Relaxed point defects in Al2AsP (P-4m2)

Each is one defect in a periodic cell, named by the atoms that it adds and removes. Nearby atoms may have rearranged, and its site needn't be the most stable one. Unless it was free, the lattice is the bulk crystal's, which may come from another functional.

One interstitial Kr atom (Al24As12KrP12, charge +2), loosely relaxed in r2SCAN:
49
Lattice="-3.9431 -7.8862 -5.5773 3.9431 -7.8862 5.5773 -7.8862 3.9431 5.5773" pbc="T T T"
P -5.901 -5.818 -2.693
Al -1.944 -11.839 -1.394
Al -1.989 -7.859 -1.382
Al -5.858 -7.835 -1.375
Al -1.952 -3.96 -1.421
Al -5.957 -3.866 -1.334
Kr -0.012 -14.392 -0.005
As -3.902 -11.808 0.019
As -7.854 -7.895 0.023
As -3.908 -3.952 0.013
As -3.918 -7.893 0.073
As -7.934 -3.954 0.058
Al -0.064 -9.566 1.431
Al -3.89 -1.982 1.429
Al -7.87 -1.948 1.434
Al -3.94 -9.87 1.498
Al -7.843 -5.934 1.457
Al -3.9 -5.906 1.47
Al 0.064 -5.811 1.547
Al 0.037 -2.044 1.798
Al 0.047 -12.827 2.03
P -5.871 -2.041 2.735
P -1.96 -9.818 2.828
P -5.876 -5.934 2.798
P -1.926 -5.859 2.82
P -9.815 -1.959 2.829
P -5.914 -9.964 2.859
P -9.758 -5.918 2.887
P -1.997 -1.957 2.898
Al -5.753 -12.123 3.989
Al 1.954 -8.175 3.981
Al -5.76 -0.078 4.024
Al -5.862 -7.901 4.133
Al -5.867 -3.961 4.129
Al -1.888 -7.85 4.15
Al -1.966 -3.94 4.22
As -7.801 2.681 5.176
As -7.781 0.103 5.439
As -3.884 -7.92 5.533
As 0.139 -7.933 5.541
As -7.852 -3.696 5.546
As -7.857 -7.496 5.562
As -3.943 -3.955 5.617
Al -3.897 -5.974 6.948
Al 0.161 -5.935 6.916
Al -3.902 -1.989 7.033
P -5.956 -6.091 8.183
P -1.821 -6.09 8.159
P -5.841 -2.03 8.432

One interstitial Kr atom (Al24As12KrP12), loosely relaxed in r2SCAN:
49
Lattice="-3.9431 -7.8862 -5.5773 3.9431 -7.8862 5.5773 -7.8862 3.9431 5.5773" pbc="T T T"
P -1.975 -9.854 -2.787
P -5.996 -5.951 -2.734
P -1.98 -5.935 -2.622
Al -2.033 -11.827 -1.47
Al -5.925 -7.925 -1.404
Al -1.964 -7.919 -1.38
Al -5.863 -3.966 -1.434
Al -1.951 -3.943 -1.383
As -0.137 -11.743 -0.001
As -7.887 -7.904 0.031
As -3.946 -7.9 0.016
As 0.016 -7.904 0.027
As -7.764 -4.06 0.021
As -3.917 -3.937 0.024
As -0.11 -0.156 -0.008
Al -3.939 -9.884 1.408
Al -3.915 -5.919 1.429
Al 0.021 -5.934 1.443
Al -0.144 -13.842 1.516
Al -0.044 -9.849 1.469
Al -7.871 -5.96 1.469
Al -7.751 -1.975 1.543
Al -3.91 -1.979 1.459
Al -0.015 -2.035 1.472
P -5.919 -9.874 2.666
P -1.998 -9.868 2.816
P 1.953 -9.907 2.777
P -5.889 -5.853 2.763
P -1.952 -5.916 2.774
P 1.972 -5.943 2.802
P -1.967 -2.001 2.827
P -5.826 -1.984 2.864
Al -5.898 -11.976 4.067
Al -1.938 -7.871 4.12
Al 1.93 -7.947 4.108
Al -5.917 -7.775 4.069
Al -5.907 -3.954 4.175
Al -1.993 -3.973 4.151
Al -5.896 -0.016 4.174
Kr -5.92 -9.875 5.606
As 0.004 -7.919 5.578
As -3.836 -7.777 5.581
As -3.95 -3.956 5.595
As -0.024 -3.979 5.574
As -7.856 -0.031 5.6
Al -0.012 -5.95 6.992
Al -3.949 -5.891 7.039
Al -3.97 -1.99 6.998
P -1.967 -6.009 8.333

One interstitial Kr atom (Al24As12KrP12, charge +1, atomic moments summing to 0.5 μB), loosely relaxed in r2SCAN:
49
Lattice="-3.9431 -7.8862 -5.5773 3.9431 -7.8862 5.5773 -7.8862 3.9431 5.5773" pbc="T T T"
P -5.836 -6.051 -2.927
P -2.117 -5.682 -2.536
Al -5.823 -4.067 -1.609
Al -5.895 -7.939 -1.464
Al -2.003 -11.791 -1.431
Al -1.981 -7.819 -1.397
Al -2.135 -3.761 -1.219
As -7.859 -5.081 -0.834
As -0.039 -11.8 0.014
As -3.965 -7.89 0.016
As -0.03 -7.875 0.043
As -11.756 -3.959 -0.03
As -4.124 -3.893 0.135
As -0.04 -3.919 0.055
Kr -8.272 -3.114 0.935
Al 0.08 -13.794 1.382
Al -3.982 -9.874 1.438
Al -7.891 -6.153 1.42
Al -0.057 -9.843 1.477
Al -3.983 -5.93 1.466
Al -0.032 -5.91 1.477
Al -4.013 -1.908 1.511
Al -0.007 -1.945 1.467
Al -7.915 -0.969 2.161
P -5.931 -9.93 2.811
P -2.03 -9.884 2.812
P 1.91 -9.816 2.832
P -9.846 -5.858 2.788
P -5.965 -5.931 2.786
P -2.01 -5.945 2.807
P 1.943 -5.889 2.819
P -1.99 -2.01 2.786
P -5.912 -1.901 2.946
Al -6.018 -12.041 3.912
Al -6.006 -7.924 4.121
Al -1.995 -3.973 4.139
Al -1.99 -7.911 4.163
Al 1.977 -7.843 4.168
Al -5.989 -3.961 4.156
Al -5.887 0.022 4.282
As -4.026 -7.829 5.53
As -3.989 -3.955 5.546
As -0.01 -7.911 5.57
As -0.034 -3.956 5.593
As -3.89 -0.219 5.618
Al -4.097 -5.894 6.931
Al -0.021 -5.959 6.998
Al -3.975 -2.106 7.081
P -2.112 -6.129 8.213
